Relaxed structures: F-43m DyNiSb(110) on F-43m GaAs(110)

3 cells of DyNiSb(110) on 4 of GaAs(110), with [1-1-2] along [1-10]; the film is strained by +3.7% and +3.7% in the plane and −2.2% along its normal. The learned potential PET-MAD placed the film on the substrate, for up to three pairs of terminations. DFT then relaxed up to 6 Å on each side of the interface, with the rest of the substrate held and the rest of the film rigid, and the same atoms of each slab alone.

The interface (48 As, 30 Dy, 48 Ga, 30 Ni and 30 Sb atoms), relaxed in r2SCAN+rVV10:
186
Lattice="7.9899 0 0 0 11.2994 0 0 0 57.6" pbc="T T F"
As 3.987 1.229 6.783
As 7.982 1.229 6.783
As 3.987 6.878 6.783
As 7.982 6.878 6.783
Ga 1.99 2.421 7.452
Ga 5.985 2.421 7.452
Ga 1.99 8.071 7.452
Ga 5.985 8.071 7.452
Ga 3.994 0.015 8.936
Ga 7.989 0.015 8.936
Ga 3.994 5.665 8.936
Ga 7.989 5.665 8.936
As 1.995 4.246 9.036
As 5.99 4.246 9.036
As 1.995 9.896 9.036
As 5.99 9.896 9.036
As 3.994 1.387 11.002
As 7.989 1.387 11.002
Ga 1.997 2.811 11.034
Ga 5.992 2.811 11.034
As 3.994 7.037 11.002
As 7.989 7.037 11.002
Ga 1.997 8.46 11.034
Ga 5.992 8.46 11.034
Ga 0 0 13.015
Ga 3.995 0 13.015
As 1.998 4.237 13.015
As 5.992 4.237 13.015
Ga 0 5.65 13.015
Ga 3.995 5.65 13.015
As 1.998 9.887 13.015
As 5.992 9.887 13.015
As 0 1.412 15.013
As 3.995 1.412 15.013
Ga 1.998 2.825 15.013
Ga 5.992 2.825 15.013
As 0 7.062 15.013
As 3.995 7.062 15.013
Ga 1.998 8.475 15.013
Ga 5.992 8.475 15.013
Ga 0 0 17.01
Ga 3.995 0 17.01
As 1.998 4.237 17.01
As 5.992 4.237 17.01
Ga 0 5.65 17.01
Ga 3.995 5.65 17.01
As 1.998 9.887 17.01
As 5.992 9.887 17.01
As 0 1.412 19.008
As 3.995 1.412 19.008
Ga 1.998 2.825 19.008
Ga 5.992 2.825 19.008
As 0 7.062 19.008
As 3.995 7.062 19.008
Ga 1.998 8.475 19.008
Ga 5.992 8.475 19.008
Ga 0 0 21.005
Ga 3.995 0 21.005
As 1.998 4.237 21.005
As 5.992 4.237 21.005
Ga 0 5.65 21.005
Ga 3.995 5.65 21.005
As 1.998 9.887 21.005
As 5.992 9.887 21.005
As 0 1.412 23.003
As 3.995 1.412 23.003
Ga 1.998 2.825 23.003
Ga 5.992 2.825 23.003
As 0 7.062 23.003
As 3.995 7.062 23.003
Ga 1.998 8.475 23.003
Ga 5.992 8.475 23.003
Ga 0.027 0.016 25.002
Ga 3.983 0.024 25.035
As 5.967 4.136 25.045
As 2.013 4.295 24.974
Ga 4.05 5.64 24.984
Ga 7.926 5.59 24.961
As 2.009 9.88 24.989
As 5.994 9.938 24.996
Ga 1.955 8.305 26.85
As 7.892 7.027 26.889
As 0.123 1.521 26.965
Ga 2.073 3.007 27.025
As 4.053 7.055 26.96
Ga 5.984 8.562 27.01
As 3.897 1.384 27.132
Ga 5.981 2.711 27.09
As 5.987 10.247 28.849
Ga 0.292 11.287 28.795
As 1.845 9.351 28.974
Ga 3.6 11.066 29.044
As 6.019 4.196 29.068
As 2.045 4.295 29.129
Ga 4.11 5.804 29.065
Ga 7.833 6.082 29.135
Dy 4.453 2.294 30.941
Dy 7.538 9.338 30.986
Ni 4.853 10.449 31.006
Sb 1.649 0.658 31.126
Dy 1.938 6.058 31.245
Sb 4.742 7.638 31.199
Ni 1.774 3.226 31.288
Ni 7.278 6.702 31.378
Sb 7.304 4.1 31.498
Sb 5.856 0.224 33.145
Dy 3.216 9.67 33.17
Ni 5.777 3.025 33.258
Sb 3.166 3.992 33.334
Ni 0.588 10.629 33.259
Ni 3.25 6.92 33.396
Sb 0.564 7.777 33.421
Dy 0.456 2.093 33.482
Dy 5.777 5.86 33.49
Ni 4.533 10.606 35.434
Sb 1.891 0.21 35.483
Dy 4.509 2.085 35.477
Ni 1.911 3.076 35.539
Sb 7.186 4.015 35.546
Dy 1.876 5.882 35.525
Sb 4.522 7.842 35.519
Dy 7.174 9.692 35.463
Ni 7.23 6.88 35.56
Sb 5.87 0.253 37.668
Dy 0.52 2.121 37.669
Ni 5.883 3.087 37.669
Sb 3.207 4.019 37.668
Dy 5.847 5.888 37.669
Ni 3.219 6.853 37.669
Sb 0.543 7.785 37.668
Dy 3.184 9.654 37.669
Ni 0.556 10.62 37.669
Sb 1.875 0.253 39.844
Dy 4.515 2.121 39.845
Ni 1.888 3.087 39.845
Sb 7.202 4.019 39.844
Dy 1.852 5.888 39.845
Ni 7.214 6.853 39.845
Sb 4.538 7.785 39.844
Dy 7.179 9.654 39.845
Ni 4.551 10.62 39.845
Sb 5.87 0.253 42.02
Dy 0.52 2.121 42.021
Ni 5.883 3.087 42.021
Sb 3.207 4.019 42.02
Dy 5.847 5.888 42.021
Ni 3.219 6.853 42.021
Sb 0.543 7.785 42.02
Dy 3.184 9.654 42.021
Ni 0.556 10.62 42.021
Sb 1.875 0.253 44.195
Dy 4.515 2.121 44.197
Ni 1.888 3.087 44.196
Sb 7.202 4.019 44.195
Dy 1.852 5.888 44.197
Ni 7.214 6.853 44.196
Sb 4.538 7.785 44.195
Dy 7.179 9.654 44.197
Ni 4.551 10.62 44.196
Sb 5.87 0.253 46.371
Dy 0.52 2.121 46.372
Ni 5.883 3.087 46.372
Sb 3.207 4.019 46.371
Dy 5.847 5.888 46.372
Ni 3.219 6.853 46.372
Sb 0.543 7.785 46.371
Dy 3.184 9.654 46.372
Ni 0.556 10.62 46.372
Sb 1.88 0.258 48.577
Dy 4.505 2.114 48.558
Ni 1.865 3.073 48.568
Sb 7.206 4.025 48.577
Dy 1.842 5.881 48.558
Ni 7.191 6.839 48.568
Sb 4.543 7.791 48.577
Dy 7.169 9.647 48.558
Ni 4.528 10.605 48.568
Ni 5.821 3.053 50.555
Ni 3.158 6.819 50.555
Ni 0.495 10.586 50.555
Dy 0.535 2.135 50.729
Dy 5.861 5.901 50.729
Dy 3.198 9.667 50.729
Sb 5.923 0.294 50.801
Sb 3.26 4.061 50.801
Sb 0.597 7.827 50.801

The strained slab of F-43m DyNiSb(110) alone (30 Dy, 30 Ni and 30 Sb atoms), relaxed in r2SCAN+rVV10:
90
Lattice="7.9899 0 0 0 11.2994 0 0 0 33.6" pbc="T T F"
Sb 1.928 0.297 6.992
Sb 7.255 4.063 6.992
Sb 4.591 7.83 6.992
Dy 4.525 2.134 7.086
Dy 1.862 5.9 7.086
Dy 7.188 9.667 7.086
Ni 1.867 3.079 7.267
Ni 7.194 6.845 7.267
Ni 4.531 10.612 7.267
Sb 5.886 0.271 9.194
Dy 0.511 2.118 9.199
Ni 5.824 3.046 9.197
Sb 3.222 4.037 9.194
Dy 5.838 5.885 9.199
Ni 3.16 6.812 9.197
Sb 0.559 7.804 9.194
Dy 3.174 9.651 9.199
Ni 0.497 10.579 9.197
Sb 1.87 0.255 11.373
Dy 4.51 2.12 11.372
Ni 1.904 3.1 11.381
Sb 7.196 4.021 11.373
Dy 1.847 5.886 11.372
Ni 7.231 6.867 11.381
Sb 4.533 7.788 11.373
Dy 7.173 9.653 11.372
Ni 4.568 10.634 11.381
Sb 5.876 0.26 13.534
Dy 0.526 2.129 13.536
Ni 5.888 3.095 13.536
Sb 3.212 4.027 13.534
Dy 5.853 5.895 13.536
Ni 3.225 6.861 13.536
Sb 0.549 7.793 13.534
Dy 3.189 9.662 13.536
Ni 0.562 10.627 13.536
Sb 1.881 0.26 15.71
Dy 4.521 2.129 15.712
Ni 1.894 3.095 15.711
Sb 7.207 4.027 15.71
Dy 1.858 5.895 15.712
Ni 7.22 6.861 15.711
Sb 4.544 7.793 15.71
Dy 7.184 9.662 15.712
Ni 4.557 10.627 15.711
Sb 5.876 0.26 17.886
Dy 0.526 2.129 17.887
Ni 5.888 3.095 17.887
Sb 3.212 4.027 17.886
Dy 5.853 5.895 17.887
Ni 3.225 6.861 17.887
Sb 0.549 7.793 17.886
Dy 3.189 9.662 17.887
Ni 0.562 10.627 17.887
Sb 1.881 0.26 20.062
Dy 4.521 2.129 20.063
Ni 1.894 3.095 20.063
Sb 7.207 4.027 20.062
Dy 1.858 5.895 20.063
Ni 7.22 6.861 20.063
Sb 4.544 7.793 20.062
Dy 7.184 9.662 20.063
Ni 4.557 10.627 20.063
Sb 5.876 0.26 22.238
Dy 0.526 2.129 22.239
Ni 5.888 3.095 22.238
Sb 3.212 4.027 22.238
Dy 5.853 5.895 22.239
Ni 3.225 6.861 22.238
Sb 0.549 7.793 22.238
Dy 3.189 9.662 22.239
Ni 0.562 10.627 22.238
Sb 1.885 0.266 24.443
Dy 4.511 2.122 24.424
Ni 1.871 3.081 24.435
Sb 7.212 4.033 24.443
Dy 1.848 5.889 24.424
Ni 7.197 6.847 24.435
Sb 4.549 7.799 24.443
Dy 7.174 9.655 24.424
Ni 4.534 10.613 24.435
Ni 5.827 3.061 26.422
Ni 3.164 6.827 26.422
Ni 0.501 10.594 26.422
Dy 0.54 2.142 26.596
Dy 5.867 5.909 26.596
Dy 3.204 9.675 26.596
Sb 5.929 0.302 26.668
Sb 3.266 4.069 26.668
Sb 0.602 7.835 26.668
